Relaxed point defects in AgCuInGaTe4 (I-4)

Each is one defect in a periodic cell, named by the atoms that it adds and removes. Nearby atoms may have rearranged, and its site needn't be the most stable one. Unless it was free, the lattice is the bulk crystal's, which may come from another functional.

One interstitial Cl atom (Ag6ClCu6Ga6In6Te24, charge +1), loosely relaxed in HSE06:
49
Lattice="3.1279 -9.3837 -6.1251 3.1279 9.3837 -6.1251 9.3837 -3.1279 6.1251" pbc="T T T"
Cu 6.31 -3.146 -9.152
Cl 6.603 1.566 -8.687
Te 11.153 -1.743 -7.678
Te 4.761 4.717 -7.659
Te 7.7 -4.685 -7.628
Te 4.939 -1.563 -7.649
Te 8.292 1.199 -7.044
Ga 6.23 -6.258 -6.139
Ag 9.409 -3.181 -6.083
Ag 3.196 3.108 -6.06
Ga 6.178 6.316 -6.133
Ga 6.324 -0.246 -5.844
Te 13.942 -1.362 -4.778
Te 4.69 -4.727 -4.681
Te 7.838 -7.625 -4.573
Te 10.993 -4.85 -4.559
Te 4.748 1.386 -4.561
Te 10.866 1.365 -4.583
Te 4.591 7.731 -4.588
Te 7.737 4.935 -4.528
Te 7.927 -1.61 -4.363
Cu 2.754 -5.802 -3.498
In 6.444 -9.554 -3.15
Cu 9.432 -6.26 -3.093
Cu 3.175 -0.009 -3.071
In 12.571 -3.101 -3.047
Cu 9.425 -0.05 -2.969
In 6.295 3.098 -2.991
In 6.22 -3.243 -2.898
Te 10.809 -7.781 -1.559
Te 1.738 1.522 -1.559
Te 8.073 -4.754 -1.491
Te 4.543 -1.53 -1.492
Te 10.886 -1.532 -1.481
Te 8.014 1.511 -1.49
Te 10.784 4.707 -1.535
Ga 9.255 -9.323 -0.148
Ag 12.49 -6.161 -0.074
Ga 9.428 -3.094 0.019
Ag 6.236 0.038 0.024
Ga 9.43 3.102 0.036
Ag 6.39 -5.947 0.247
Te 10.985 -4.527 1.55
Te 7.809 -1.693 1.513
Te 11.029 1.705 1.572
In 9.343 -6.217 3.034
Cu 6.35 -3.164 3.009
In 9.401 -0.005 3.062
Ag 9.349 -3.075 6.06

One interstitial Cl atom (Ag6ClCu6Ga6In6Te24, atomic moments summing to 0.8 μB), loosely relaxed in HSE06:
49
Lattice="3.1279 -9.3837 -6.1251 3.1279 9.3837 -6.1251 9.3837 -3.1279 6.1251" pbc="T T T"
Cu 6.317 -3.164 -9.176
In 9.293 -0.018 -9.189
Te 11.159 -1.551 -7.756
Te 4.894 -1.583 -7.692
Te 4.856 4.663 -7.687
Te 7.685 -4.686 -7.637
Te 7.66 1.598 -7.621
Ga 6.14 -6.237 -6.169
Ag 9.4 -3.025 -6.238
Ag 3.144 3.154 -6.153
Ga 6.233 0.014 -6.106
Ga 12.506 -0.027 -6.084
Ag 3.238 -2.996 -6.049
Te 7.631 -7.692 -4.658
Te 4.641 -4.819 -4.577
Te 10.97 -4.64 -4.637
Te 7.849 -1.421 -4.62
Te 14.157 -1.408 -4.593
Te 4.63 1.414 -4.601
Te 10.92 1.401 -4.599
Te 7.851 4.836 -4.634
Te 4.645 7.635 -4.616
Cu 9.605 -6.393 -3.107
Cu 3.152 -6.261 -3.052
In 6.334 -3.194 -3.09
Cu 9.417 -0.06 -3.119
In 6.238 3.138 -3.112
In 12.494 3.121 -3.053
In 12.572 -3.055 -3.026
Cu 3.171 0.001 -3.031
Te 8.023 1.563 -1.691
Te 8.098 -4.859 -1.628
Te 4.58 -1.602 -1.578
Te 1.695 1.506 -1.569
Te 10.801 -1.536 -1.516
Te 10.791 4.703 -1.53
Te 10.956 -7.829 -1.288
Ag 6.291 -0.05 -0.163
Ag 6.299 -6.24 -0.031
Ga 9.451 -3.227 -0.031
Ga 3.13 -3.133 -0.018
Ga 9.36 3.097 0.035
Te 7.818 -1.851 1.442
Te 11.046 1.724 1.542
Te 11.005 -4.548 1.589
Cl 7.588 1.538 1.639
Cu 6.292 -3.188 3.017
In 9.372 -0.031 2.995
Ag 9.382 -3.151 6.099

One interstitial Cl atom (Ag6ClCu6Ga6In6Te24, charge -1), relaxed in HSE06:
49
Lattice="3.1279 -9.3837 -6.1251 3.1279 9.3837 -6.1251 9.3837 -3.1279 6.1251" pbc="T T T"
Cu 6.333 -3.136 -9.15
In 9.354 0.004 -9.198
Te 4.866 -1.578 -7.684
Te 11.168 -1.55 -7.73
Te 4.858 4.666 -7.705
Te 7.704 -4.685 -7.628
Te 7.681 1.586 -7.622
Ag 9.431 -3.044 -6.214
Ga 6.208 -6.264 -6.136
Ag 3.224 -3.059 -6.062
Ga 6.24 -0.001 -6.118
Ga 12.551 -0.012 -6.085
Te 7.747 -7.697 -4.64
Te 4.688 -4.829 -4.574
Te 10.958 -4.663 -4.599
Te 7.839 -1.439 -4.63
Te 14.163 -1.412 -4.576
Te 4.62 1.405 -4.625
Te 10.934 1.391 -4.597
Te 7.846 4.858 -4.639
Te 4.659 7.659 -4.597
In 6.22 3.152 -3.151
Cu 9.528 -6.373 -3.107
Cu 3.177 -6.26 -3.061
Cu 9.395 -0.056 -3.138
Cu 3.101 0.03 -3.068
In 12.482 3.141 -3.051
Cu 9.428 6.176 -3.073
In 6.309 -3.163 -3.04
In 12.54 -3.049 -3.029
Te 7.982 1.571 -1.751
Te 8.042 -4.796 -1.604
Te 4.508 -1.576 -1.61
Te 10.77 -1.531 -1.509
Te 1.69 1.533 -1.543
Te 10.768 4.655 -1.494
Te 10.906 -7.812 -1.342
Ag 6.272 -0.082 -0.195
Ag 12.532 0.016 -0.059
Ag 6.305 -6.234 -0.014
Ga 9.392 -3.214 -0.009
Ga 3.117 -3.123 -0.024
Ag 12.495 6.222 -0.037
Ga 9.309 3.012 0.104
Te 7.809 -1.852 1.492
Cl 7.788 1.504 1.51
Te 10.996 -4.558 1.555
Te 11.121 1.722 1.56
In 9.369 0.013 3.007
